Relaxed structures: Pm-3m HoMg(110) on R-3m BaGeF6(11-20)

6 cells of HoMg(110) on 4 of BaGeF6(11-20), with [1-10] along [1-10-4]; the film is strained by +1.9% and −3.2% in the plane and −0.5% along its normal. The learned potential PET-MAD placed the film on the substrate, for up to three pairs of terminations. DFT then relaxed up to 6 Å on each side of the interface, with the rest of the substrate held and the rest of the film rigid, and the same atoms of each slab alone.

The interface (20 Ba, 120 F, 20 Ge, 30 Ho and 30 Mg atoms), relaxed in r2SCAN+rVV10:
220
Lattice="8.2629 6.157 0 -10.9857 6.157 0 0 0 43.2" pbc="T T F"
F -4.206 2.369 6.519
F 0.606 2.369 6.519
F -1.97 3.779 6.517
F 2.842 3.779 6.517
F -5.568 8.526 6.519
F -0.756 8.526 6.519
F -3.331 9.936 6.517
F 1.481 9.936 6.517
F -2.259 1.449 7.73
Ge -3.086 3.074 7.703
Ge 1.726 3.074 7.703
F -3.91 4.699 7.733
F 0.902 4.699 7.733
F 5.714 4.699 7.733
F -8.432 7.606 7.73
F -3.62 7.606 7.73
F 1.192 7.606 7.73
Ge -4.447 9.231 7.703
Ge 0.365 9.231 7.703
F -0.46 10.856 7.733
Ba -6.171 6.154 7.87
Ba -1.359 6.154 7.87
Ba 3.453 6.154 7.87
Ba -2.721 12.311 7.87
F -4.194 2.46 9.014
F 0.618 2.46 9.014
F -1.975 3.693 9.011
F 2.837 3.693 9.011
F -5.555 8.617 9.014
F -0.743 8.617 9.014
F -3.336 9.85 9.011
F 1.476 9.85 9.011
F -9.729 5.569 10.219
F -4.917 5.569 10.219
F -0.105 5.569 10.219
F 4.707 5.569 10.219
F -7.429 6.743 10.218
F -2.617 6.743 10.218
F 2.195 6.743 10.218
F 7.007 6.743 10.218
Ba -0.681 3.077 11.409
Ba 4.131 3.077 11.409
Ba -2.043 9.234 11.409
Ba 2.769 9.234 11.409
F 1.678 1.641 11.464
F -7.849 4.512 11.466
F -3.037 4.512 11.466
F 1.775 4.512 11.466
Ge -8.579 6.155 11.479
Ge -3.767 6.155 11.479
Ge 1.046 6.155 11.479
Ge 5.858 6.155 11.479
F -4.496 7.798 11.464
F 0.316 7.798 11.464
F 5.128 7.798 11.464
F -4.398 10.669 11.466
F -9.739 5.57 12.72
F -4.927 5.57 12.72
F -0.114 5.57 12.72
F 4.698 5.57 12.72
F -7.421 6.744 12.72
F -2.609 6.744 12.72
F 2.204 6.744 12.72
F 7.016 6.744 12.72
F -4.246 2.491 13.847
F 0.566 2.491 13.847
F -1.928 3.666 13.847
F 2.884 3.666 13.847
F -5.607 8.648 13.847
F -0.795 8.648 13.847
F -3.289 9.823 13.847
F 1.523 9.823 13.847
Ba 0 0 15.101
F -2.351 1.429 15.101
Ge -3.087 3.079 15.101
Ge 1.725 3.078 15.101
F -3.822 4.728 15.101
F 0.99 4.728 15.101
F 5.802 4.728 15.101
Ba -6.174 6.157 15.101
Ba -1.361 6.157 15.101
Ba 3.451 6.157 15.101
F -8.525 7.587 15.101
F -3.713 7.587 15.101
F 1.099 7.587 15.101
Ge -4.448 9.236 15.101
Ge 0.364 9.236 15.101
F -0.372 10.884 15.101
F -4.246 2.491 16.355
F 0.566 2.491 16.355
F -1.928 3.666 16.355
F 2.884 3.666 16.355
F -5.607 8.648 16.355
F -0.795 8.648 16.355
F -3.289 9.823 16.355
F 1.523 9.823 16.355
F -9.739 5.57 17.483
F -4.927 5.57 17.483
F -0.114 5.57 17.483
F 4.698 5.57 17.483
F -7.421 6.744 17.483
F -2.609 6.744 17.483
F 2.204 6.744 17.483
F 7.016 6.744 17.483
F 1.673 1.673 18.666
Ba -0.689 3.096 18.717
F -3.032 4.515 18.738
Ge -8.596 6.185 18.717
Ge -3.764 6.159 18.727
Ge 1.027 6.184 18.729
Ge 5.842 6.18 18.728
F -4.522 7.788 18.747
F 0.308 7.834 18.69
F 5.107 7.822 18.687
Ba -5.509 3.089 18.782
Ba 4.146 3.096 18.767
F -7.845 4.546 18.809
F 1.781 4.553 18.784
Ba -2.055 9.246 18.809
F -4.401 10.696 18.78
F -9.789 5.62 19.943
F -0.164 5.626 19.948
F -4.897 5.54 19.999
F 4.653 5.61 19.961
F -7.468 6.804 19.981
F -2.609 6.766 19.967
F 2.117 6.8 20.044
F 6.962 6.79 19.992
F 0.633 2.411 20.972
F -4.151 2.348 21.125
F 2.892 3.689 21.192
F -1.848 3.764 21.171
F -5.675 8.668 21.21
F -0.637 8.654 21.188
F -3.278 9.702 21.251
F -6.47 3.659 21.483
F 0.875 4.701 22.2
F -8.491 4.96 22.201
Ge 1.616 3.086 22.306
Ba -6.181 6.287 22.282
Ba -1.345 6.288 22.348
Ba -2.67 12.23 22.307
Ge -3.04 3.09 22.392
F 5.852 4.899 22.4
Ba 3.494 6.135 22.364
F -2.222 1.464 22.498
F -3.759 6.824 22.506
F -8.537 7.664 22.466
Ge -4.498 9.246 22.595
Ge 0.336 9.405 22.623
F 0.39 2.526 23.458
F -2.087 9.896 23.628
F 2.667 3.776 23.69
F 1.27 6.718 23.813
F 4.156 7.774 24.537
F -2.573 5.266 24.632
F -6.799 7.899 24.702
F -5.259 5.005 24.77
F -1.159 7.579 24.837
F -1.634 2.646 25.137
Ho -3.643 3.571 25.562
Ho -1.735 9.657 25.703
Ho 3.023 3.33 25.898
Ho 0.771 6.884 25.876
Ho -1.037 0.782 26.231
Mg -2.389 6.53 26.167
Mg 3.99 6.574 26.18
Ho -5.682 6.752 26.195
Mg -4.797 10.024 26.234
Mg -6.812 3.818 26.309
Mg -0.283 3.784 26.305
Mg -8.947 6.433 26.273
Mg -4.452 5.099 28.615
Mg 1.927 5.182 28.581
Ho -3.627 8.246 28.629
Mg -0.439 8.39 28.614
Mg -2.626 11.285 28.636
Ho 0.974 2.096 28.726
Mg -2.303 2.291 28.66
Ho 5.112 5.274 28.734
Ho 2.784 8.294 28.663
Mg -6.812 8.381 28.727
Ho -7.674 5.314 28.832
Ho -1.29 5.303 28.808
Ho -1.081 0.625 31.363
Mg -6.574 3.703 31.363
Ho -3.366 3.703 31.363
Mg -0.158 3.703 31.363
Ho 3.05 3.703 31.363
Mg -8.859 6.782 31.363
Ho -5.651 6.782 31.363
Mg -2.443 6.782 31.363
Ho 0.765 6.782 31.363
Mg 3.974 6.782 31.363
Mg -4.727 9.86 31.363
Ho -1.519 9.86 31.363
Mg -2.224 2.165 34.007
Mg -4.509 5.243 34.007
Mg 1.907 5.243 34.007
Mg -6.794 8.322 34.007
Mg -0.377 8.322 34.007
Mg -2.662 11.4 34.007
Ho 0.981 2.163 34.066
Ho -7.72 5.241 34.066
Ho -1.303 5.241 34.066
Ho 5.113 5.241 34.066
Ho -3.588 8.319 34.066
Ho 2.828 8.319 34.066
Ho -1.089 0.624 36.612
Ho -3.373 3.702 36.612
Ho 3.043 3.702 36.612
Ho -5.658 6.781 36.612
Ho 0.758 6.781 36.612
Ho -1.527 9.859 36.612
Mg -6.581 3.704 36.705
Mg -0.165 3.704 36.705
Mg -8.866 6.783 36.705
Mg -2.45 6.783 36.705
Mg 3.967 6.783 36.705
Mg -4.734 9.861 36.705

The strained slab of Pm-3m HoMg(110) alone (30 Ho and 30 Mg atoms), relaxed in r2SCAN+rVV10:
60
Lattice="8.2629 6.157 0 -10.9857 6.157 0 0 0 24" pbc="T T F"
Mg 1.452 1.395 6.617
Mg -7.249 4.473 6.617
Mg -0.833 4.473 6.617
Mg 5.583 4.473 6.617
Mg -3.118 7.551 6.617
Mg 3.298 7.551 6.617
Ho -1.756 1.395 6.884
Ho -4.041 4.473 6.884
Ho 2.375 4.473 6.884
Ho -6.326 7.551 6.884
Ho 0.09 7.551 6.884
Ho -2.194 10.63 6.884
Ho 0.31 2.934 9.282
Ho -8.391 6.013 9.282
Ho -1.975 6.013 9.282
Ho 4.441 6.012 9.282
Ho -4.26 9.091 9.282
Ho 2.157 9.091 9.282
Mg -2.898 2.934 9.433
Mg 3.518 2.934 9.433
Mg -5.183 6.013 9.433
Mg 1.233 6.013 9.433
Mg 7.649 6.013 9.433
Mg -1.052 9.091 9.433
Ho -1.755 1.395 12.003
Mg 1.453 1.395 12.003
Mg -7.248 4.474 12.003
Ho -4.039 4.474 12.003
Mg -0.831 4.474 12.003
Ho 2.377 4.474 12.003
Mg 5.585 4.474 12.003
Ho -6.324 7.553 12.003
Mg -3.116 7.553 12.003
Ho 0.092 7.553 12.003
Mg 3.3 7.552 12.003
Ho -2.193 10.631 12.003
Mg -2.898 2.935 14.647
Mg 3.519 2.935 14.647
Mg -5.182 6.014 14.647
Mg 1.234 6.014 14.647
Mg 7.65 6.014 14.647
Mg -1.051 9.092 14.647
Ho 0.308 2.933 14.706
Ho -8.393 6.012 14.706
Ho -1.977 6.012 14.706
Ho 4.439 6.012 14.706
Ho -4.262 9.09 14.706
Ho 2.155 9.09 14.706
Ho -1.762 1.394 17.252
Mg 1.446 1.396 17.345
Mg -7.254 4.475 17.345
Ho -4.047 4.473 17.252
Mg -0.838 4.475 17.345
Ho 2.369 4.473 17.252
Mg 5.578 4.475 17.345
Ho -6.332 7.551 17.252
Mg -3.123 7.553 17.345
Ho 0.085 7.551 17.252
Mg 3.293 7.553 17.345
Ho -2.2 10.63 17.252
